Relaxed surfaces of BaMoO3 (R-3m)

Miller indices refer to the conventional cell with roughly a = 5.8 Å, c = 35.0 Å. A slab's termination, or an adsorbate's site, needn't be the most stable one. Unless it was free, the lattice is the bulk crystal's, which may come from another functional.

A (01-12) slab (30 Ba, 30 Mo and 90 O atoms), relaxed in r2SCAN with the first 50 atoms held:
150
Lattice="11.6909 0 0 -0.0494 12.1175 0 0 0 29.3862" pbc="T T F"
O 0.008 3.231 12.751
Ba 2.931 3.231 12.751
O 5.853 3.231 12.751
Ba 8.776 3.231 12.751
Mo -0.017 9.29 12.751
Mo 5.829 9.29 12.751
Ba 0.022 0.512 13.718
Ba 5.867 0.512 13.718
O 2.936 0.498 13.781
O 8.781 0.498 13.781
O 4.362 10.138 13.874
O 10.207 10.138 13.874
O 1.407 10.15 13.855
O 7.252 10.15 13.855
Ba 2.918 7.53 13.997
Ba 8.764 7.53 13.997
O -0.006 7.733 14.058
O 5.84 7.733 14.058
O 1.412 5.228 14.247
O 4.44 5.233 14.239
O 7.257 5.228 14.247
O 10.285 5.233 14.239
Mo 0.002 3.831 14.674
Mo 5.848 3.831 14.674
Mo 2.898 10.945 14.98
Mo 8.743 10.945 14.98
O 1.477 2.524 15.177
O 4.4 2.524 15.177
O 7.323 2.524 15.177
O 10.245 2.524 15.177
Mo 0.007 6.22 15.373
Mo 5.853 6.22 15.373
Mo 2.952 1.217 15.679
Mo 8.798 1.217 15.679
O 1.493 11.937 16.106
O 4.311 11.933 16.114
O 7.339 11.937 16.106
O 10.156 11.933 16.114
O 2.911 9.432 16.295
O 8.757 9.432 16.295
Ba -0.013 9.636 16.357
Ba 5.832 9.636 16.357
O 1.498 7.015 16.498
O 4.389 7.027 16.479
O 7.344 7.015 16.498
O 10.234 7.027 16.479
Ba 2.933 4.536 16.635
Ba 8.778 4.536 16.635
O 0.019 4.55 16.572
O 5.864 4.55 16.572
O 2.942 4.475 8.031
O 8.787 4.475 8.031
Ba -0.007 4.704 8.11
Ba 5.839 4.704 8.11
Mo 2.891 10.643 8.302
Mo 8.736 10.642 8.301
O 1.366 11.532 8.674
O 4.412 11.526 8.707
O 7.213 11.533 8.677
O 10.256 11.528 8.709
O 0.01 2.07 8.83
O 5.856 2.069 8.83
Ba 2.94 1.967 8.951
Ba 8.785 1.967 8.952
O 2.926 8.972 8.996
O 8.771 8.972 8.995
Ba -0.01 8.799 9.349
Ba 5.835 8.799 9.348
O 1.441 6.521 9.395
O 4.41 6.517 9.406
O 7.287 6.521 9.395
O 10.256 6.517 9.406
Mo 2.921 5.194 9.776
Mo 8.766 5.194 9.776
Mo 0.021 0.279 9.968
Mo 5.867 0.278 9.968
O 1.483 3.943 10.356
O 4.367 3.936 10.355
O 7.329 3.943 10.356
O 10.212 3.937 10.355
Mo 2.917 7.531 10.482
Mo 8.762 7.531 10.482
Mo 0.017 2.616 10.807
Mo 5.863 2.616 10.807
O 1.453 1.201 11.138
O 4.437 1.197 11.142
O 7.299 1.201 11.138
O 10.282 1.198 11.142
O -0.017 10.804 11.312
O 5.828 10.804 11.312
O 1.442 8.414 11.584
O 4.392 8.415 11.605
O 7.287 8.414 11.584
O 10.238 8.415 11.605
Ba 2.905 11.056 11.638
Ba 8.751 11.057 11.638
O 2.922 5.919 11.713
O 8.767 5.919 11.713
Ba 0.002 5.928 11.856
Ba 5.847 5.928 11.856
Ba 0.03 1.852 17.605
Ba 5.875 1.852 17.605
Mo 2.909 7.873 17.567
Mo 8.754 7.873 17.567
O 2.957 1.777 17.661
O 8.803 1.777 17.661
O -0.033 11.261 18.601
Ba 2.906 11.251 18.629
O 5.813 11.261 18.601
Ba 8.752 11.251 18.629
O 1.416 8.73 18.698
O 4.355 8.735 18.677
O 7.262 8.73 18.698
O 10.201 8.735 18.677
Ba -0.003 6.163 18.895
Ba 5.842 6.163 18.895
O 2.929 6.321 18.893
O 8.774 6.321 18.893
O 1.562 3.765 19.059
O 4.309 3.776 19.051
O 7.408 3.765 19.059
O 10.154 3.776 19.051
Mo 2.95 2.393 19.617
Mo 8.796 2.393 19.617
Mo -0.017 9.507 19.891
Mo 5.829 9.507 19.891
O 1.466 1.185 20.102
O 4.452 1.206 20.097
O 7.312 1.185 20.102
O 10.298 1.206 20.097
Mo 2.931 4.804 20.298
Mo 8.777 4.804 20.298
Mo -0.014 11.923 20.426
Mo 5.831 11.922 20.426
O 1.417 10.472 20.805
O 4.39 10.502 20.795
O 7.262 10.472 20.805
O 10.235 10.502 20.795
O 4.36 5.546 21.13
O 10.206 5.546 21.13
O 1.497 5.558 21.127
O 7.342 5.558 21.127
Ba 2.909 8.162 21.137
O 5.77 8.164 21.069
Ba 8.755 8.162 21.137
O 11.615 8.164 21.069
Ba 0.02 3.362 21.391
Ba 5.866 3.362 21.391
O 2.92 3.19 21.472
O 8.765 3.19 21.472

A (01-12) slab (30 Ba, 30 Mo and 90 O atoms, net moment 0.5 μB), relaxed in r2SCAN with the first 56 atoms held:
150
Lattice="11.6909 0 0 -0.0494 12.1175 0 0 0 30.3531" pbc="T T F"
O 0.008 3.231 12.751
Ba 2.931 3.231 12.751
O 5.853 3.231 12.751
Ba 8.776 3.231 12.751
Mo -0.017 9.29 12.751
Mo 5.829 9.29 12.751
Ba 0.022 0.512 13.718
Ba 5.867 0.512 13.718
O 2.936 0.498 13.781
O 8.781 0.498 13.781
O 4.362 10.138 13.874
O 10.207 10.138 13.874
O 1.407 10.15 13.855
O 7.252 10.15 13.855
Ba 2.918 7.53 13.997
Ba 8.764 7.53 13.997
O -0.006 7.733 14.058
O 5.84 7.733 14.058
O 1.412 5.228 14.247
O 4.44 5.233 14.239
O 7.257 5.228 14.247
O 10.285 5.233 14.239
Mo 0.002 3.831 14.674
Mo 5.848 3.831 14.674
Mo 2.898 10.945 14.98
Mo 8.743 10.945 14.98
O 1.477 2.524 15.177
O 4.4 2.524 15.177
O 7.323 2.524 15.177
O 10.245 2.524 15.177
Mo 0.007 6.22 15.373
Mo 5.853 6.22 15.373
Mo 2.952 1.217 15.679
Mo 8.798 1.217 15.679
O 1.493 11.937 16.106
O 4.311 11.933 16.114
O 7.339 11.937 16.106
O 10.156 11.933 16.114
O 2.911 9.432 16.295
O 8.757 9.432 16.295
Ba -0.013 9.636 16.357
Ba 5.832 9.636 16.357
O 1.498 7.015 16.498
O 4.389 7.027 16.479
O 7.344 7.015 16.498
O 10.234 7.027 16.479
Ba 2.933 4.536 16.635
Ba 8.778 4.536 16.635
O 0.019 4.55 16.572
O 5.864 4.55 16.572
Ba 0.024 1.817 17.602
O 2.947 1.817 17.602
Ba 5.869 1.817 17.602
O 8.792 1.817 17.602
Mo 2.922 7.876 17.602
Mo 8.767 7.876 17.602
O 2.966 4.527 8.03
O 8.802 4.497 8.031
Ba 0.004 4.721 8.148
Ba 5.838 4.7 8.156
O 3.309 8.649 8.314
Mo 2.913 10.385 8.502
Ba 8.825 1.72 8.923
O 0.11 2.02 8.874
O 5.737 1.977 8.889
O 1.423 11.392 8.931
Ba 2.94 1.922 8.962
O 7.154 11.671 9.024
O 4.351 11.432 9.066
O 10.303 11.588 9.057
Ba 6.064 8.983 9.22
O 1.452 6.585 9.333
O 8.761 8.897 9.285
Ba 11.451 9.021 9.264
O 4.468 6.508 9.462
O 7.29 6.523 9.461
O 10.26 6.532 9.478
Mo 2.925 5.285 9.741
Mo 8.774 5.167 9.779
Mo 5.898 0.247 10.077
Mo 11.671 0.266 10.054
O 7.335 3.913 10.329
O 10.22 3.922 10.339
Mo 2.94 7.68 10.334
O 1.487 4.006 10.352
O 4.351 3.961 10.369
Mo 8.764 7.531 10.508
Mo 0.027 2.625 10.831
Mo 5.849 2.616 10.829
O 1.493 1.268 11.15
O 4.412 1.235 11.187
O 7.261 1.188 11.242
O 10.282 1.228 11.229
O -0.043 10.898 11.431
O 5.846 10.892 11.416
O 1.423 8.487 11.518
O 4.42 8.504 11.534
Ba 8.764 11.003 11.457
O 2.902 6.086 11.632
O 7.312 8.372 11.611
O 10.207 8.381 11.625
O 8.768 5.888 11.727
Ba 2.875 11.064 11.661
Ba 0.056 5.975 11.82
Ba 5.803 5.96 11.827
Ba 2.902 11.246 18.625
O 11.642 11.209 18.577
O 5.817 11.291 18.583
Ba 8.778 11.256 18.62
Ba 0.018 6.074 18.702
O 10.185 8.711 18.742
O 4.375 8.757 18.705
O 7.274 8.751 18.708
O 1.441 8.692 18.761
Ba 5.836 6.173 18.91
O 8.811 6.307 18.935
O 2.884 6.309 18.956
O 4.324 3.831 19.072
O 7.392 3.835 19.111
O 10.212 3.796 19.131
O 1.477 3.772 19.194
Mo 2.952 2.396 19.593
Mo 8.798 2.397 19.588
Mo -0.022 9.537 19.85
Mo 5.851 9.568 19.851
O 10.308 1.161 20.001
O 1.477 1.121 20.055
O 4.468 1.225 20.052
O 7.317 1.203 20.09
Mo 2.983 4.759 20.317
Mo 8.749 4.787 20.285
Mo 0.018 11.878 20.421
Mo 5.851 11.959 20.421
O 4.417 10.546 20.812
O 7.292 10.519 20.796
O 1.374 10.472 20.925
O 10.317 10.521 20.934
O 5.826 8.209 21.051
O 4.349 5.589 21.219
O 7.391 5.573 21.225
Ba 3.116 8.25 21.165
Ba 8.584 8.257 21.184
Ba 0.011 3.056 21.35
O 8.919 3.167 21.444
Ba 5.846 3.422 21.42
O 10.211 5.624 21.428
O 11.612 8.165 21.384
O 2.808 3.118 21.458
O 1.557 5.571 21.674
Mo 0.036 6.483 21.976

A (01-15) slab (20 Ba, 20 Mo and 60 O atoms, net moment 0.5 μB), relaxed in r2SCAN with the first 41 atoms held:
100
Lattice="5.8292 0 0 -2.9146 14.3494 0 0 0 32.2318" pbc="T T F"
Ba 2.915 9.794 12.612
O 0 9.984 12.701
O -1.46 12.282 13.386
O 1.46 12.282 13.386
Mo 0 8.103 13.464
O 0 6.122 14.045
O 0 0.293 14.131
Ba 2.915 0.328 14.08
Ba 0 3.208 14.088
O 2.915 3.208 14.088
Ba 2.915 6.088 14.096
Mo 2.915 12.662 14.712
O -1.455 8.483 14.79
O 1.455 8.483 14.79
O 2.915 10.781 15.475
Ba 0 10.97 15.564
O 1.457 1.724 16.142
O 4.372 1.724 16.142
Mo 2.915 3.115 16.12
Mo 2.915 8.899 16.142
O -1.518 13.211 16.116
O 1.518 13.211 16.116
Mo 0 0.334 16.164
O 1.518 4.587 16.168
O 4.311 4.587 16.168
Ba 0 6.828 16.72
O 2.915 7.017 16.809
O -1.455 9.315 17.494
O 1.455 9.315 17.494
Mo 2.915 5.136 17.572
O 0 0.241 18.196
Ba 2.915 0.241 18.196
Ba 0 3.121 18.204
O 2.915 3.156 18.153
O 0 11.676 18.239
Ba 2.915 11.711 18.188
Mo 0 9.696 18.82
O 1.46 5.516 18.898
O 4.37 5.516 18.898
O 0 7.814 19.583
Ba 2.915 8.004 19.672
O 0.002 4.555 7.51
O 1.506 7.284 7.848
O 4.325 7.283 7.847
Mo 2.916 8.795 7.92
Mo 0.001 6.221 7.997
O -1.482 10.223 8.002
O 1.485 10.224 8.001
Mo 0.009 0.177 8.339
Ba 0.004 12.287 8.41
O 2.919 12.722 8.39
O 1.52 0.893 9.006
O 4.329 0.87 9.038
Mo 2.916 10.865 9.296
O 0 6.047 9.919
O 2.915 8.899 9.911
Ba 0.001 3.264 9.991
O 2.919 3.333 10.006
Ba 0.001 9.01 9.991
Ba 2.915 6.234 10.171
Mo 2.918 1.311 10.499
O -1.433 11.385 10.64
O 1.435 11.386 10.64
O -0.001 13.709 11.264
Ba 2.913 13.846 11.584
O 1.504 1.814 11.903
O 4.324 1.813 11.913
Mo 2.915 3.275 12.035
O 1.456 4.664 12.047
O 4.375 4.664 12.048
Mo 0 6.055 12.048
O -1.407 7.519 12.04
O 1.407 7.518 12.04
Mo 0 11.84 12.002
Mo 0 0.145 20.224
O 1.363 1.622 20.233
O 4.446 1.592 20.235
Mo -0.016 5.956 20.242
O -1.451 10.259 20.232
O 1.413 10.212 20.284
Mo -0.004 11.712 20.313
O -1.462 13.096 20.267
O 1.472 13.068 20.276
Ba 2.917 3.862 20.798
O -0.01 4.054 20.964
O 1.636 6.321 21.56
O 4.434 6.479 21.701
Mo -0.003 2.101 21.773
Ba 2.91 11.51 22.102
O -0.009 0.148 22.32
Ba 2.911 0.293 22.278
Ba -0.072 8.854 22.286
O -0.023 11.668 22.264
O 3.108 8.743 22.729
O 1.427 2.558 22.801
O 4.376 2.555 22.778
Mo 2.717 6.947 23
Ba -0.077 4.923 23.588
O 1.163 7.264 23.943
O 3.395 5.758 24.132

A (10-17) slab (20 Ba, 20 Mo and 60 O atoms, net moment 0.8 μB), relaxed in r2SCAN with the first 42 atoms held:
100
Lattice="5.8292 0 0 -2.9146 16.6185 0 0 0 29.9882" pbc="T T F"
O 1.457 4.02 12.168
O 4.372 4.02 12.168
Mo 2.915 12.329 12.168
O -1.455 10.93 12.377
O 1.455 10.93 12.377
Mo 0 9.562 12.555
O -1.397 8.092 12.889
O 1.397 8.092 12.889
Ba 2.915 1.772 13.241
O 0 1.817 13.283
Mo 0 3.834 13.546
Ba 2.915 15.686 13.58
O 0 15.569 13.755
O 0 5.829 13.941
Ba 2.915 5.829 13.941
O 2.915 12.707 14.128
Mo 0 7.824 14.337
Ba 0 12.591 14.302
O 0 9.841 14.6
Ba 2.915 9.886 14.642
O 1.397 3.566 14.994
O 4.432 3.566 14.994
Mo 0 2.096 15.328
O 1.455 0.728 15.505
O 4.374 0.728 15.505
O 1.457 7.638 15.715
O 4.372 7.638 15.715
Mo 0 15.947 15.715
O -1.46 14.549 15.924
O 1.46 14.549 15.924
Mo 2.915 13.181 16.102
O -1.518 11.71 16.436
O 1.518 11.71 16.436
Ba 0 5.39 16.788
O 2.915 5.435 16.83
Ba 2.915 2.686 17.128
Mo 2.915 7.452 17.093
O 0 2.569 17.302
Ba 0 9.447 17.488
O 2.915 9.447 17.488
O 0 16.326 17.675
Ba 2.915 16.209 17.849
O 2.911 12.903 7.519
Mo 2.914 11.359 8.327
O -1.408 10.285 8.37
O 1.408 10.284 8.37
O 1.484 0.501 8.722
O 4.346 0.505 8.716
Mo 0 8.762 8.716
O 1.429 7.505 8.824
O 4.401 7.505 8.824
Mo 2.915 6.108 9.069
O 1.529 4.594 9.407
O 4.301 4.594 9.407
Ba 2.915 15.038 9.512
Mo 2.918 0.417 9.756
O 0.002 14.948 9.771
Ba 0.002 2.469 9.96
O 2.915 11.94 10.136
Ba 0 12.071 10.207
O 2.915 2.199 10.383
O 0 9.265 10.587
Mo 2.915 4.243 10.765
Ba 2.915 8.937 10.843
Ba 0 6.224 11.001
O 2.915 6.259 11.055
O -1.303 16.514 11.388
O 1.301 16.52 11.385
Mo -0.001 15.079 11.812
O -1.447 13.715 11.949
O 1.446 13.718 11.949
Mo 2.902 11.424 17.869
Ba 0.029 13.492 18.171
O 2.955 13.474 18.157
O 1.471 7.196 18.571
O 4.342 7.252 18.604
Mo 2.915 5.756 18.879
O 4.39 4.38 19.049
O 1.44 4.357 19.053
O -1.273 11.198 19.185
Mo -0.004 2.923 19.257
O 1.556 11.215 19.351
O 1.431 1.518 19.492
O 4.371 1.529 19.481
Mo 2.898 0.116 19.715
O 1.447 15.271 20.056
O -1.421 15.264 20.207
Ba 2.886 8.942 20.32
Ba 0.011 6.184 20.561
Mo -0.205 11.027 20.747
O 2.937 6.072 20.795
Ba 2.908 13.141 20.835
O 0.318 9.279 20.921
Ba 2.919 3.225 21.103
O -0.015 3.25 21.193
O 0.138 12.864 21.191
Ba 0.006 0.53 21.592
Mo 0.169 14.986 21.554
O 2.918 0.441 21.782
O -1.709 10.911 21.776

A (10-11) slab (20 Ba, 20 Mo and 60 O atoms, net moment 0.2 μB), relaxed in r2SCAN with the first 56 atoms held:
100
Lattice="5.8292 0 0 -2.9146 11.7618 0 0 0 35.3216" pbc="T T F"
O 0 11.628 12.198
Ba 2.915 11.43 12.266
O 1.397 4.561 12.387
O 4.432 4.561 12.387
O 0 7.001 12.912
Ba 2.915 7.001 12.912
O -1.397 9.441 13.437
O 1.397 9.441 13.437
O 0 2.374 13.626
Ba 2.915 2.572 13.557
Mo 0 10.815 14.058
Mo 0 8.354 14.431
O 1.46 0.251 14.741
O 4.37 0.251 14.741
Ba 0 4.935 14.918
O 2.915 4.945 14.978
Mo 0 1.494 15.418
O -1.457 7.375 15.418
O 1.457 7.375 15.418
O 0 9.804 15.857
Ba 2.915 9.815 15.917
O 1.46 2.736 16.094
O 4.37 2.736 16.094
Mo 2.915 6.395 16.404
Mo 2.915 3.934 16.777
O 0 0.613 17.209
Ba 2.915 0.415 17.278
O 1.518 5.308 17.398
O 4.311 5.308 17.398
Ba 0 7.748 17.923
O 2.915 7.748 17.923
O -1.518 10.188 18.448
O 1.518 10.188 18.448
O 2.915 3.121 18.637
Ba 0 3.319 18.569
Mo 2.915 11.562 19.069
Mo 2.915 9.101 19.442
O 1.455 0.998 19.753
O 4.374 0.998 19.753
Ba 2.915 5.681 19.929
O 0 5.692 19.99
Mo 2.915 2.24 20.429
O -1.457 8.121 20.429
O 1.457 8.121 20.429
Ba 0 10.561 20.929
O 2.915 10.551 20.869
O 1.455 3.483 21.106
O 4.374 3.483 21.106
Mo 0 7.142 21.416
Mo 0 4.681 21.789
O 2.915 1.36 22.221
Ba 0 1.162 22.289
O -1.397 6.055 22.41
O 1.397 6.055 22.41
O 0 8.495 22.935
Ba 2.915 8.495 22.935
Ba 0 6.613 7.993
O 2.915 6.178 8.059
O -1.521 8.636 8.444
O 1.521 8.636 8.444
Ba 0 1.691 8.835
O 2.915 1.799 8.831
Mo 2.915 9.978 9.118
Mo 2.915 7.529 9.361
O -1.489 11.288 9.705
O 1.489 11.288 9.705
O 0 4.154 9.85
Ba 2.915 4.204 10.037
Mo 2.915 0.736 10.368
O -1.448 6.651 10.391
O 1.448 6.651 10.391
O 2.915 9.059 10.849
Ba 0 9.109 10.875
O 1.438 1.957 11.111
O 4.391 1.957 11.111
Mo 0 5.646 11.387
Mo 0 3.19 11.777
Ba 2.915 4.031 23.509
O -1.413 10.893 23.478
O 1.413 10.893 23.478
O 0 3.87 23.671
Mo 2.915 0.512 24.04
Mo 0 9.816 24.51
O 1.466 1.747 24.696
O 4.363 1.747 24.696
O 2.915 6.393 24.948
Ba 0 6.419 25.131
O -1.489 8.877 25.446
O 1.489 8.877 25.446
Mo 0 2.951 25.456
Ba 2.915 11.278 25.732
O 0 11.351 25.908
O 1.487 4.128 26.14
O 4.342 4.128 26.14
Mo 2.915 7.791 26.338
Mo 2.915 5.42 26.712
O 0 1.855 26.975
Ba 2.915 1.954 27.018
O -1.6 6.758 27.371
O 1.6 6.758 27.371
